Relaxed point defects in MgHg4Te5 (I-4)

Each is one defect in a periodic cell, named by the atoms that it adds and removes. Nearby atoms may have rearranged, and its site needn't be the most stable one. Unless it was free, the lattice is the bulk crystal's, which may come from another functional.

One Te vacancy (Hg20Mg5Te24, charge +2), relaxed in r2SCAN+rVV10:
49
Lattice="0 10.288 0 -10.288 0 0 -5.144 5.144 16.271" pbc="T T T"
Hg -6.073 2.052 0
Hg -4.209 8.233 0.008
Mg -10.279 10.291 0.047
Te -8.229 1.069 1.556
Te -2.042 9.22 1.552
Te -4.085 3.083 1.701
Te -6.202 7.209 1.699
Mg -5.139 5.148 3.202
Hg -7.205 9.36 3.249
Hg -3.094 11.205 3.236
Hg -9.046 2.617 3.696
Hg -1.254 7.658 3.696
Te -7.128 4.177 4.885
Te -3.158 6.103 4.901
Te -5.144 10.286 4.908
Te -11.399 2.016 4.956
Te -9.188 8.265 4.957
Hg -6.148 2.073 6.55
Mg -10.283 10.289 6.548
Hg -12.325 4.14 6.617
Hg -8.245 6.128 6.605
Hg -4.137 8.216 6.557
Te -12.321 9.257 8.106
Te -8.242 11.313 8.107
Te -4.125 3.11 8.18
Te -10.283 5.142 8.203
Te -6.163 7.172 8.174
Hg -7.236 9.251 9.735
Hg -13.328 11.315 9.731
Mg -5.132 5.149 9.766
Hg -11.31 7.242 9.789
Hg -9.243 13.331 9.787
Te -7.167 4.122 11.346
Te -5.141 10.293 11.319
Te -13.384 6.165 11.351
Te -9.253 8.25 11.416
Te -11.306 12.325 11.408
Hg -4.129 8.258 12.908
Hg -6.155 12.316 12.918
Hg -12.355 4.124 12.965
Hg -8.219 6.142 12.964
Mg -10.275 10.291 12.976
Te -10.285 5.141 14.61
Te -6.094 7.121 14.611
Te -12.299 9.197 14.568
Te -8.258 11.377 14.585
Te -14.471 13.454 14.621
Hg -7.653 9.004 15.834
Hg -12.912 11.554 15.83

One Te vacancy (Hg20Mg5Te24, charge -2), relaxed in r2SCAN+rVV10:
49
Lattice="0 10.288 0 -10.288 0 0 -5.144 5.144 16.271" pbc="T T T"
Hg -4.151 8.109 0.143
Hg -9.476 6.47 1.373
Te -6.302 7.021 1.54
Te -2.043 9.392 1.569
Te -8.296 1.122 1.694
Te -4.212 3.086 1.687
Hg -10.273 3.601 1.82
Hg -7.102 9.24 3.044
Mg -5.129 5.216 3.294
Hg -3.001 1.146 3.405
Hg -11.237 7.548 3.394
Te -7.315 4.052 4.581
Te -11.014 2.129 4.705
Te -2.946 6.119 4.811
Te -5.112 10.263 4.868
Te -9.081 8.324 5.012
Hg -6.171 2.202 6.335
Hg -12.199 3.941 6.448
Hg -8.055 6 6.397
Hg -4.035 8.185 6.461
Mg -10.264 10.393 6.457
Te -4.083 3.104 8.093
Te -10.2 5.133 8.117
Te -12.258 9.293 8.086
Te -8.173 11.321 8.07
Te -6.095 7.15 8.153
Hg -11.27 7.182 9.744
Hg -7.172 9.265 9.746
Mg -5.072 5.12 9.76
Hg -13.366 11.312 9.774
Hg -9.244 13.323 9.773
Te -7.1 4.04 11.356
Te -13.32 6.099 11.386
Te -9.241 8.243 11.437
Te -5.111 10.252 11.418
Te -11.25 12.25 11.458
Hg -8.192 6.095 12.986
Hg -14.129 8.266 13.078
Hg -6.028 12.378 13.146
Hg -12.367 14.313 13.129
Mg -10.302 10.196 13.163
Te -6.042 7.072 14.563
Te -10.219 5.078 14.672
Te -8.151 11.222 14.704
Te -12.382 9.473 14.857
Te -14.269 13.16 14.855
Hg -11.457 7.165 16.169
Hg -7.291 8.985 16.23
Mg -15.275 15.352 16.241

One Mg vacancy (Hg20Mg4Te25, charge -2), relaxed in r2SCAN+rVV10:
49
Lattice="0 10.288 0 -10.288 0 0 -5.144 5.144 16.271" pbc="T T T"
Hg -6.246 1.988 0.14
Hg -4.033 8.291 0.14
Te -8.479 0.895 1.398
Te -1.783 9.385 1.374
Te -4.109 3.1 1.644
Te -10.287 5.134 1.61
Te -6.177 7.181 1.629
Hg -9.178 2.969 3.106
Hg -1.09 7.312 3.093
Hg -7.244 9.393 3.118
Hg -3.018 11.162 3.104
Mg -5.132 5.151 3.216
Te -11.291 2.021 4.848
Te -7.185 4.132 4.819
Te -3.079 6.169 4.82
Te -9.277 8.264 4.848
Te -5.127 10.289 4.82
Hg -6.161 2.06 6.466
Hg -2.054 4.079 6.46
Hg -8.25 6.191 6.462
Hg -4.128 8.219 6.475
Mg -10.283 10.286 6.469
Te -10.295 5.145 8.134
Te -12.315 9.269 8.101
Te -8.252 11.304 8.103
Te -4.13 3.11 8.164
Te -6.163 7.171 8.16
Hg -9.23 3.098 9.801
Mg -5.143 5.144 9.797
Hg -11.352 7.189 9.813
Hg -7.211 9.262 9.797
Hg -13.369 11.298 9.795
Te -7.163 4.129 11.414
Te -13.41 6.143 11.423
Te -9.27 8.233 11.448
Te -5.142 10.278 11.439
Te -11.306 12.34 11.441
Mg -10.287 10.288 13.048
Hg -8.121 6.231 13.164
Hg -4.239 8.174 13.159
Hg -6.047 12.376 13.155
Hg -12.47 14.309 13.173
Te -12.318 9.252 14.638
Te -8.255 11.315 14.641
Te -10.295 5.136 14.652
Te -6.048 6.941 14.865
Te -14.548 13.63 14.878
Hg -7.151 9.16 16.138
Hg -13.444 11.395 16.128

One interstitial Te atom (Hg20Mg5Te26, charge -2), loosely relaxed in r2SCAN+rVV10:
51
Lattice="0 10.288 0 -10.288 0 0 -5.144 5.144 16.271" pbc="T T T"
Hg -8.097 6.052 0.034
Hg -6.201 2.055 0.149
Te -2.226 9.663 1.332
Te -10.55 5.531 1.379
Te -8.44 1.209 1.622
Te -6.135 7.216 1.704
Te -4.223 3.287 1.75
Hg -1.022 7.885 3.042
Hg -7.179 9.459 3.111
Hg -9.87 3.597 3.185
Hg -3.35 11.346 3.358
Mg -5.123 5.295 3.59
Te -7.47 3.947 4.458
Te -2.801 6.509 4.7
Te -9.149 8.251 4.777
Te -11.363 1.867 4.892
Te -5.438 10.635 5.009
Hg -4.423 8.278 6.069
Hg -8.115 5.94 6.241
Te -4.594 4.379 6.274
Mg -10.174 10.17 6.44
Hg -12.491 3.053 7.165
Hg -6.18 2.369 7.256
Te -10.361 4.991 7.885
Te -12.254 9.028 7.938
Te -6.288 7.254 8.017
Te -8.334 11.283 8.257
Mg -4.902 5.089 9.166
Te -3.844 12.788 9.344
Hg -9.137 3.355 9.748
Hg -11.228 6.925 9.678
Hg -7.17 9.217 9.867
Hg -12.06 10.832 9.936
Te -6.905 4.24 11.198
Te -13.497 6.237 11.207
Te -4.953 10.17 11.269
Te -9.323 8.17 11.391
Te -10.864 12.47 11.754
Hg -6.098 12.255 12.719
Hg -12.611 4.219 12.894
Hg -8.307 5.983 12.926
Hg -4.314 8.174 13.082
Mg -10.199 10.164 13.127
Te -8.161 11.331 14.529
Te -10.425 5.159 14.597
Te -12.336 9.178 14.578
Te -14.439 13.28 14.622
Te -6.285 7.081 14.685
Hg -7.371 9.192 16.223
Hg -9.367 13.307 16.153
Mg -15.327 15.393 16.175

One interstitial Hg atom (Hg21Mg5Te25, charge +2), relaxed in r2SCAN+rVV10:
51
Lattice="0 10.288 0 -10.288 0 0 -5.144 5.144 16.271" pbc="T T T"
Te -8.199 0.98 1.548
Te -4.126 3.128 1.644
Te -10.282 5.142 1.573
Te -6.161 7.174 1.635
Te -2.076 9.302 1.553
Hg -9.487 2.92 3.037
Hg -11.102 7.341 3.048
Hg -3.074 1.054 3.198
Mg -5.139 5.158 3.211
Hg -7.212 9.227 3.212
Te -7.263 4.094 4.779
Te -3.028 6.209 4.802
Te -5.142 10.3 4.801
Te -11.329 2.02 4.913
Te -9.262 8.287 4.911
Hg -12.235 4.106 6.529
Hg -5.141 5.121 6.499
Hg -8.366 6.17 6.487
Hg -4.12 8.355 6.507
Mg -10.282 10.303 6.506
Hg -6.187 12.231 6.504
Te -12.287 9.244 8.093
Te -8.279 11.336 8.112
Te -4.081 3.017 8.229
Te -10.286 5.147 8.209
Te -6.211 7.25 8.2
Mg -5.135 5.146 9.791
Hg -11.342 7.214 9.818
Hg -9.242 13.366 9.824
Hg -7.331 9.465 9.95
Hg -13.232 11.069 9.96
Te -7.164 4.137 11.363
Te -13.405 6.16 11.374
Te -5.146 10.283 11.446
Te -9.291 8.208 11.453
Te -11.288 12.369 11.455
Mg -10.277 10.294 13.011
Hg -6.175 12.395 13.045
Hg -12.384 4.15 13.065
Hg -8.199 6.129 13.056
Hg -14.407 8.176 13.059
Te -10.29 5.15 14.646
Te -12.316 9.277 14.59
Te -8.249 11.313 14.601
Te -6.167 7.184 14.685
Te -14.42 13.393 14.683
Hg -11.276 7.249 16.231
Hg -7.245 9.27 16.234
Hg -13.331 11.305 16.227
Hg -9.297 13.345 16.23
Mg -5.141 5.147 16.259

One interstitial Hg atom (Hg21Mg5Te25, charge +1, atomic moments summing to 0.6 μB), relaxed in r2SCAN+rVV10:
51
Lattice="0 10.288 0 -10.288 0 0 -5.144 5.144 16.271" pbc="T T T"
Te -8.217 0.977 1.544
Te -2.069 9.32 1.537
Te -10.288 5.147 1.569
Te -4.141 3.146 1.658
Te -6.152 7.152 1.651
Hg -9.424 2.962 3.088
Hg -11.158 7.331 3.086
Hg -3.098 1.046 3.203
Hg -7.195 9.238 3.208
Mg -5.135 5.156 3.287
Te -7.317 4.059 4.756
Te -2.959 6.234 4.771
Te -5.142 10.288 4.833
Te -11.341 2.006 4.894
Te -9.242 8.292 4.895
Hg -12.278 4.095 6.514
Hg -5.142 5.125 6.5
Hg -8.318 6.173 6.485
Hg -4.116 8.299 6.517
Mg -10.283 10.297 6.499
Hg -6.187 12.265 6.516
Te -12.275 9.22 8.1
Te -8.295 11.353 8.12
Te -10.29 5.144 8.182
Te -6.241 7.313 8.239
Te -4.056 2.962 8.259
Mg -5.137 5.149 9.725
Hg -11.324 7.192 9.821
Hg -9.254 13.388 9.828
Hg -7.306 9.432 9.906
Hg -13.249 11.123 9.902
Te -7.146 4.146 11.352
Te -13.422 6.151 11.359
Te -5.141 10.295 11.445
Te -9.294 8.229 11.462
Te -11.278 12.349 11.465
Hg -12.379 4.146 13.044
Hg -8.205 6.136 13.038
Hg -4.147 8.181 13.038
Mg -10.283 10.29 13.03
Hg -6.155 12.399 13.038
Te -10.29 5.147 14.644
Te -12.326 9.257 14.585
Te -8.246 11.321 14.593
Te -6.178 7.186 14.689
Te -14.404 13.391 14.69
Mg -5.139 5.148 16.248
Hg -11.283 7.24 16.249
Hg -7.248 9.285 16.247
Hg -13.331 11.282 16.239
Hg -9.297 13.341 16.244

Te in place of one Mg atom (Hg20Mg4Te26, charge +2), loosely relaxed in r2SCAN+rVV10:
50
Lattice="0 10.288 0 -10.288 0 0 -5.144 5.144 16.271" pbc="T T T"
Te -10.28 10.252 0.011
Hg -2.087 4.133 0.072
Hg -8.17 6.115 0.079
Te -10.284 5.147 1.623
Te -8.076 1.091 1.728
Te -4.142 3.111 1.665
Te -6.139 7.194 1.668
Te -2.173 9.218 1.713
Hg -9.28 3.165 3.344
Mg -5.136 5.153 3.269
Hg -3.095 1.142 3.365
Hg -11.278 7.118 3.359
Hg -7.188 9.182 3.355
Te -11.278 2.047 4.936
Te -7.148 4.127 4.872
Te -3.121 6.156 4.882
Te -9.278 8.248 4.941
Te -5.13 10.286 4.9
Hg -2.077 4.12 6.536
Hg -8.209 6.146 6.523
Hg -4.106 8.226 6.541
Mg -10.281 10.289 6.538
Hg -6.176 12.342 6.535
Te -10.286 5.15 8.129
Te -12.322 9.287 8.115
Te -8.252 11.314 8.12
Te -4.133 3.102 8.158
Te -6.161 7.186 8.151
Hg -9.298 3.08 9.745
Mg -5.137 5.151 9.725
Hg -11.285 7.228 9.728
Hg -7.219 9.258 9.723
Hg -3.092 11.314 9.743
Te -7.175 4.124 11.312
Te -13.386 6.17 11.316
Te -9.271 8.281 11.402
Te -5.147 10.271 11.374
Te -11.308 12.298 11.406
Hg -12.234 4.19 12.895
Hg -8.343 6.098 12.881
Hg -14.346 8.221 12.948
Hg -6.248 12.326 12.914
Mg -10.273 10.295 13.012
Te -6.26 7.275 14.528
Te -14.324 13.276 14.53
Te -12.333 9.303 14.591
Te -8.217 11.268 14.61
Te -10.28 5.147 14.664
Hg -11.255 7.284 16.187
Hg -9.314 13.287 16.183

Te in place of one Mg atom (Hg20Mg4Te26, charge +1, atomic moments summing to 0.6 μB), loosely relaxed in r2SCAN+rVV10:
50
Lattice="0 10.288 0 -10.288 0 0 -5.144 5.144 16.271" pbc="T T T"
Te -10.049 9.748 0.412
Te -4.126 3.171 1.615
Te -10.327 5.216 1.578
Te -6.216 7.202 1.642
Te -8.038 1.2 1.782
Te -2.322 9.217 1.768
Mg -5.153 5.183 3.233
Hg -9.311 3.29 3.316
Hg -1.076 7.162 3.343
Hg -7.155 9.263 3.329
Hg -3.152 1.218 3.351
Te -11.269 2.051 4.906
Te -7.144 4.148 4.869
Te -3.145 6.118 4.907
Te -9.276 8.252 4.884
Te -5.109 10.286 4.946
Hg -2.07 4.079 6.544
Hg -8.205 6.185 6.499
Mg -10.269 10.283 6.492
Hg -6.193 12.349 6.537
Hg -4.085 8.205 6.558
Te -10.285 5.164 8.108
Te -12.295 9.297 8.104
Te -8.274 11.323 8.113
Te -4.142 3.098 8.171
Te -6.163 7.186 8.159
Hg -9.291 3.108 9.743
Mg -5.142 5.145 9.743
Hg -11.292 7.223 9.735
Hg -7.227 9.268 9.723
Hg -13.369 11.309 9.752
Te -7.208 4.179 11.324
Te -13.408 6.215 11.316
Te -9.269 8.275 11.4
Te -5.152 10.267 11.361
Te -11.3 12.321 11.396
Hg -12.226 4.239 12.873
Hg -6.311 12.326 12.863
Hg -8.184 6.238 12.997
Hg -4.174 8.214 13.025
Mg -10.272 10.305 12.998
Te -14.322 13.224 14.405
Te -10.246 5.159 14.619
Te -12.32 9.267 14.555
Te -8.226 11.257 14.613
Te -6.108 7.076 14.695
Hg -11.251 7.259 16.172
Hg -7.157 9.165 16.211
Hg -13.355 11.262 16.238
Hg -9.371 13.282 16.166

Mg in place of one Te atom (Hg20Mg6Te24, charge +2), relaxed in r2SCAN+rVV10:
50
Lattice="0 10.288 0 -10.288 0 0 -5.144 5.144 16.271" pbc="T T T"
Hg -6.821 2.132 0.394
Te -6.239 7.018 1.482
Te -4.169 3.055 1.595
Te -2.106 9.185 1.607
Te -10.316 4.975 1.685
Hg -8.796 2.595 2.415
Mg -5.086 5.157 3.229
Hg -11.244 7.161 3.218
Hg -2.9 1.058 3.265
Mg -6.172 1.967 3.266
Hg -6.845 8.667 3.564
Te -10.954 2.087 4.551
Te -7.235 4.15 4.747
Te -3.054 6.157 4.813
Te -9.261 8.263 4.882
Te -5.07 10.321 4.94
Hg -12.173 4.004 6.246
Mg -10.3 10.395 6.378
Hg -8.377 6.238 6.646
Hg -6.246 2.245 6.662
Hg -3.953 7.936 6.759
Te -4.019 3.167 8.038
Te -10.361 5.047 8.145
Te -12.287 9.381 8.067
Te -8.293 11.292 8.087
Te -6.202 7.141 8.167
Hg -11.388 7.217 9.67
Hg -3.176 11.379 9.743
Mg -5.221 5.049 9.758
Hg -7.251 9.26 9.764
Hg -9.268 13.293 9.832
Te -13.446 6.138 11.281
Te -9.371 8.258 11.349
Te -7.315 4.228 11.433
Te -5.195 10.29 11.359
Te -11.372 12.303 11.424
Hg -4.16 8.167 12.93
Hg -6.257 12.373 12.924
Hg -12.261 4.191 12.952
Mg -10.41 10.225 13.017
Hg -8.535 6.24 13.126
Te -8.389 11.4 14.548
Te -14.442 13.426 14.544
Te -6.287 7.246 14.597
Te -12.456 9.219 14.64
Te -10.582 5.339 14.883
Mg -5.608 15.255 15.919
Hg -7.118 9.497 16.087
Hg -13.681 11.284 16.155
Hg -9.39 13.471 16.211

Mg in place of one Te atom (Hg20Mg6Te24, charge +4), relaxed in r2SCAN+rVV10:
50
Lattice="0 10.288 0 -10.288 0 0 -5.144 5.144 16.271" pbc="T T T"
Mg -10.217 0.022 0.029
Te -1.988 9.185 1.489
Te -8.192 1.107 1.56
Te -4.027 3.108 1.569
Te -6.236 7.242 1.594
Mg -5.248 5.175 3.058
Hg -3.109 11.083 3.139
Hg -7.188 9.34 3.177
Mg -2.305 3.906 3.543
Hg -8.934 2.657 3.703
Hg -1.248 7.68 3.674
Te -5.143 10.309 4.845
Te -7.063 4.209 4.891
Te -3.21 6.123 4.866
Te -9.163 8.262 4.883
Te -11.324 1.998 4.974
Hg -6.131 2.076 6.524
Hg -8.207 6.184 6.543
Mg -10.16 10.202 6.586
Hg -12.331 4.221 6.838
Hg -4.204 8.562 6.794
Te -6.127 7.152 8.142
Te -12.212 9.267 8.138
Te -8.184 11.334 8.096
Te -4.124 3.055 8.188
Te -10.187 5.204 8.192
Mg -5.051 5.155 9.746
Hg -7.161 9.257 9.699
Hg -13.242 11.321 9.773
Hg -9.208 13.354 9.759
Hg -11.235 7.235 9.863
Te -7.12 4.149 11.276
Te -13.33 6.175 11.337
Te -5.087 10.301 11.283
Te -9.163 8.29 11.394
Te -11.242 12.37 11.391
Hg -6.128 12.339 12.823
Hg -8.086 6.188 12.888
Hg -14.351 8.281 12.861
Mg -10.181 10.338 12.932
Hg -12.292 4.149 12.955
Te -10.156 5.145 14.53
Te -12.247 9.293 14.496
Te -8.208 11.469 14.548
Te -14.47 13.531 14.528
Te -6.003 7.122 14.579
Hg -7.523 9.086 15.64
Hg -12.975 11.621 15.727
Hg -11.431 7.093 15.97
Hg -9.354 13.407 16.265

Mg in place of one Te atom (Hg20Mg6Te24, charge -2), loosely relaxed in r2SCAN+rVV10:
50
Lattice="0 10.288 0 -10.288 0 0 -5.144 5.144 16.271" pbc="T T T"
Mg -10.242 10.249 0.059
Hg -4.099 8.028 0.332
Hg -9.97 6.099 0.416
Te -3.851 3.342 1.514
Te -6.392 6.98 1.538
Te -8.263 1.119 1.696
Te -1.99 9.272 1.707
Mg -1.588 4.893 2.376
Hg -9.61 3.655 2.871
Hg -10.229 7.201 2.951
Hg -7.029 9.226 3.034
Hg -2.947 1.225 3.16
Mg -5.085 5.204 3.266
Te -7.175 4.038 4.715
Te -2.862 6.201 4.685
Te -5.045 10.343 4.769
Te -11.196 1.905 5.008
Te -8.942 8.396 5.129
Hg -6.168 2.059 6.435
Hg -2.107 4.028 6.357
Hg -8.036 6.05 6.439
Hg -4.059 8.322 6.409
Mg -10.316 10.226 6.674
Te -10.239 5.097 8.023
Te -4.127 3.114 8.149
Te -6.023 7.16 8.153
Te -12.342 9.179 8.231
Te -8.184 11.269 8.151
Hg -9.279 13.345 9.718
Mg -5.062 5.144 9.798
Hg -11.236 7.035 9.766
Hg -7.103 9.223 9.797
Hg -3.162 11.305 9.788
Te -7.185 4.154 11.292
Te -13.318 6.11 11.438
Te -9.299 8.299 11.42
Te -11.324 12.312 11.39
Te -5.163 10.329 11.512
Hg -8.314 6.167 12.954
Hg -14.154 8.3 13.067
Mg -10.427 10.27 13.087
Hg -6.231 12.526 13.149
Hg -12.267 14.366 13.135
Te -6.024 6.942 14.444
Te -8.35 11.335 14.568
Te -10.172 5.045 14.754
Te -14.36 13.313 14.759
Te -12.445 9.53 14.886
Hg -6.525 9.29 15.837
Hg -11.613 7.108 15.949

Mg in place of one Te atom (Hg20Mg6Te24, charge -4), loosely relaxed in r2SCAN+rVV10:
50
Lattice="0 10.288 0 -10.288 0 0 -5.144 5.144 16.271" pbc="T T T"
Hg -3.903 8.194 0.38
Hg -8.917 5.73 0.867
Te -6.162 7.004 1.49
Te -8.05 0.92 1.578
Te -3.995 3.252 1.63
Te -1.819 9.488 1.677
Mg -1.498 4.375 2.332
Hg -9.368 3.381 2.594
Hg -10.97 6.873 2.694
Hg -7.092 9.03 3.156
Hg -3.12 1.137 3.304
Mg -5.125 5.171 3.336
Te -7.246 4.084 4.766
Te -3.045 6.238 4.858
Te -9.277 8.323 4.854
Te -5.152 10.26 4.882
Te -11.261 2.033 4.97
Hg -8.209 6.208 6.331
Hg -6.207 2.1 6.433
Hg -2.17 4.086 6.448
Hg -4.184 8.156 6.542
Mg -10.28 10.28 6.521
Te -10.281 5.139 8.048
Te -12.34 9.284 8.113
Te -8.235 11.27 8.127
Te -4.177 3.093 8.185
Te -6.237 7.202 8.205
Mg -5.112 5.188 9.731
Hg -11.271 7.189 9.697
Hg -9.329 13.355 9.712
Hg -3.129 11.281 9.818
Hg -7.175 9.294 9.906
Te -7.15 4.098 11.229
Te -13.365 6.173 11.326
Te -9.277 8.199 11.446
Te -11.371 12.408 11.4
Te -5.135 10.312 11.526
Mg -10.353 10.298 12.915
Hg -8.142 6.037 13.031
Hg -12.453 4.221 13.2
Hg -14.281 8.172 13.172
Hg -6.153 12.55 13.168
Te -8.439 11.538 14.433
Te -6.134 7.141 14.639
Te -10.18 5.059 14.691
Te -12.304 9.454 14.673
Te -14.303 13.207 14.814
Hg -6.319 10.021 15.941
Hg -11.328 7.234 16.059
Mg -15.254 5.158 16.18

Mg in place of one Te atom (Hg20Mg6Te24, charge +1, atomic moments summing to 0.6 μB), loosely relaxed in r2SCAN+rVV10:
50
Lattice="0 10.288 0 -10.288 0 0 -5.144 5.144 16.271" pbc="T T T"
Hg -6.651 1.986 0.329
Te -6.194 7.079 1.469
Te -4.074 3.131 1.637
Te -2.088 9.265 1.601
Te -10.175 4.861 1.808
Hg -9.225 1.714 1.952
Hg -1 7.106 3.026
Mg -6.272 2.007 3.108
Mg -5.162 5.17 3.257
Hg -2.933 1.08 3.352
Hg -6.953 8.699 3.519
Te -11.016 2.133 4.647
Te -7.397 4.098 4.605
Te -3.073 6.177 4.777
Te -9.366 8.285 4.829
Te -5.204 10.401 4.893
Hg -1.991 4.018 6.298
Mg -10.332 10.411 6.408
Hg -6.334 2.418 6.602
Hg -8.432 6.285 6.593
Hg -3.973 7.97 6.691
Te -4.09 3.168 8.071
Te -10.37 5.069 8.148
Te -6.232 7.184 8.123
Te -12.318 9.365 8.086
Te -8.288 11.321 8.086
Mg -5.189 5.134 9.731
Hg -11.365 7.22 9.716
Hg -7.228 9.312 9.776
Hg -3.206 11.356 9.753
Hg -9.265 13.311 9.842
Te -13.437 6.153 11.322
Te -7.234 4.201 11.392
Te -9.325 8.267 11.366
Te -5.19 10.315 11.433
Te -11.372 12.286 11.42
Hg -12.324 4.118 12.99
Hg -4.137 8.185 13.006
Mg -10.385 10.23 13.041
Hg -6.209 12.432 13.032
Hg -8.38 6.209 13.066
Te -8.33 11.361 14.58
Te -10.459 5.289 14.737
Te -6.243 7.238 14.658
Te -12.408 9.22 14.683
Te -14.446 13.494 14.699
Hg -6.958 9.556 16.176
Hg -13.689 11.261 16.212
Hg -9.293 13.491 16.182
Mg -5.264 5.212 16.267

Mg in place of one Te atom (Hg20Mg6Te24, charge -1, atomic moments summing to 0.5 μB), relaxed in r2SCAN+rVV10:
50
Lattice="0 10.288 0 -10.288 0 0 -5.144 5.144 16.271" pbc="T T T"
Hg -4.222 8.078 0.2
Hg -10.158 5.987 0.635
Te -6.379 6.936 1.505
Te -2.08 9.415 1.516
Te -3.825 3.306 1.596
Te -8.192 1.033 1.664
Hg -9.387 3.561 2.73
Mg -1.536 4.576 2.704
Hg -10.899 7.45 2.992
Hg -7.022 9.138 3.044
Hg -2.949 1.163 3.318
Mg -5.036 5.256 3.266
Te -7.11 4.036 4.688
Te -2.847 6.2 4.767
Te -5.073 10.288 4.787
Te -9.059 8.29 4.945
Te -11.117 1.977 4.963
Hg -6.147 2.059 6.435
Hg -8.084 6.029 6.373
Hg -12.299 4.023 6.483
Hg -4.053 8.365 6.535
Mg -10.254 10.206 6.57
Te -4.108 3.116 8.137
Te -10.193 5.121 8.087
Te -6.088 7.161 8.105
Te -8.186 11.28 8.108
Te -12.252 9.212 8.205
Mg -5.058 5.176 9.759
Hg -11.226 7.077 9.821
Hg -7.133 9.238 9.764
Hg -13.359 11.333 9.767
Hg -9.239 13.334 9.758
Te -7.13 4.156 11.31
Te -13.336 6.131 11.437
Te -5.121 10.318 11.42
Te -11.28 12.303 11.424
Te -9.246 8.289 11.451
Hg -8.167 6.192 13.004
Hg -14.115 8.363 13.036
Mg -10.417 10.229 13.114
Hg -6.025 12.521 13.063
Hg -12.348 14.342 13.128
Te -5.96 7.092 14.539
Te -8.303 11.447 14.467
Te -10.18 5.087 14.664
Te -12.442 9.556 14.917
Te -14.294 13.193 14.852
Hg -6.972 9.352 15.831
Hg -11.638 7.105 15.886
Mg -15.304 15.38 16.255

Mg in place of one Te atom (Hg20Mg6Te24, charge -3, atomic moments summing to 0.6 μB), relaxed in r2SCAN+rVV10:
50
Lattice="0 10.288 0 -10.288 0 0 -5.144 5.144 16.271" pbc="T T T"
Mg -10.19 10.209 0.004
Hg -4.166 8.081 0.226
Hg -9.368 5.888 0.827
Te -3.871 3.339 1.528
Te -6.414 6.944 1.516
Te -8.153 0.99 1.629
Te -2.036 9.356 1.622
Mg -1.485 4.718 2.359
Hg -9.449 3.445 2.725
Hg -10.742 7.203 2.946
Hg -7.056 9.127 3.131
Hg -3.017 1.21 3.191
Mg -5.128 5.156 3.251
Te -7.203 4.045 4.737
Te -2.957 6.175 4.729
Te -5.067 10.306 4.799
Te -11.197 1.974 4.944
Te -9.116 8.371 5.018
Hg -6.18 2.058 6.428
Hg -2.1 4.039 6.413
Hg -8.119 6.112 6.397
Hg -4.075 8.215 6.419
Mg -10.297 10.283 6.606
Te -10.259 5.123 8.051
Te -6.111 7.184 8.145
Te -8.203 11.283 8.14
Te -4.137 3.105 8.155
Te -12.341 9.254 8.156
Hg -11.254 7.144 9.729
Hg -9.302 13.346 9.74
Mg -5.093 5.168 9.753
Hg -7.132 9.246 9.829
Hg -3.126 11.311 9.818
Te -7.161 4.134 11.279
Te -13.349 6.162 11.363
Te -9.288 8.271 11.436
Te -11.34 12.366 11.43
Te -5.147 10.318 11.511
Hg -8.219 6.145 13
Mg -10.407 10.276 13.041
Hg -14.212 8.246 13.119
Hg -6.17 12.536 13.149
Hg -12.437 14.441 13.167
Te -8.357 11.375 14.519
Te -6.053 7.016 14.559
Te -10.209 5.078 14.692
Te -12.396 9.51 14.828
Te -14.326 13.202 14.815
Hg -6.318 9.628 15.828
Hg -11.399 7.219 16.062

Hg in place of one Te atom (Hg21Mg5Te24, charge -2), loosely relaxed in r2SCAN+rVV10:
50
Lattice="0 10.288 0 -10.288 0 0 -5.144 5.144 16.271" pbc="T T T"
Hg -2.154 4.046 0.207
Te -4.396 2.985 1.479
Te -10.221 5.25 1.557
Te -1.982 9.333 1.565
Te -6.047 7.232 1.727
Hg -8.542 9.008 1.835
Hg -7.543 1.262 2.996
Hg -3.175 1.131 3.168
Mg -5.051 5.077 3.157
Hg -11.236 7.342 3.344
Hg -9.266 3.488 3.466
Te -5.25 10.176 4.657
Te -11.29 2.049 4.84
Te -3.068 6.168 4.82
Te -9.074 8.335 4.878
Te -7.046 4.321 5.017
Hg -6.048 12.255 6.345
Hg -4.106 8.31 6.421
Mg -10.245 10.276 6.443
Hg -2.054 4.124 6.482
Hg -8.267 6.35 6.634
Te -8.196 11.327 8.038
Te -4.123 3.11 8.147
Te -12.273 9.276 8.072
Te -10.293 5.149 8.168
Te -6.058 7.207 8.197
Hg -7.226 9.276 9.73
Hg -13.322 11.321 9.736
Hg -9.186 13.355 9.748
Mg -5.084 5.148 9.793
Hg -11.326 7.226 9.822
Te -5.101 10.248 11.338
Te -7.147 4.156 11.373
Te -13.366 6.139 11.435
Te -9.216 8.227 11.432
Te -11.233 12.302 11.389
Mg -10.221 10.29 13.016
Hg -6.153 12.304 12.963
Hg -14.296 8.312 13.103
Hg -12.135 14.403 13.088
Hg -8.2 6.132 13.17
Te -14.336 13.285 14.545
Te -12.125 9.15 14.638
Te -8.175 11.263 14.636
Te -6.081 7.203 14.74
Te -10.292 5.283 14.809
Hg -12.844 6.518 16.219
Hg -13.057 11.265 16.183
Hg -9.234 13.373 16.226
Mg -15.271 15.348 16.206
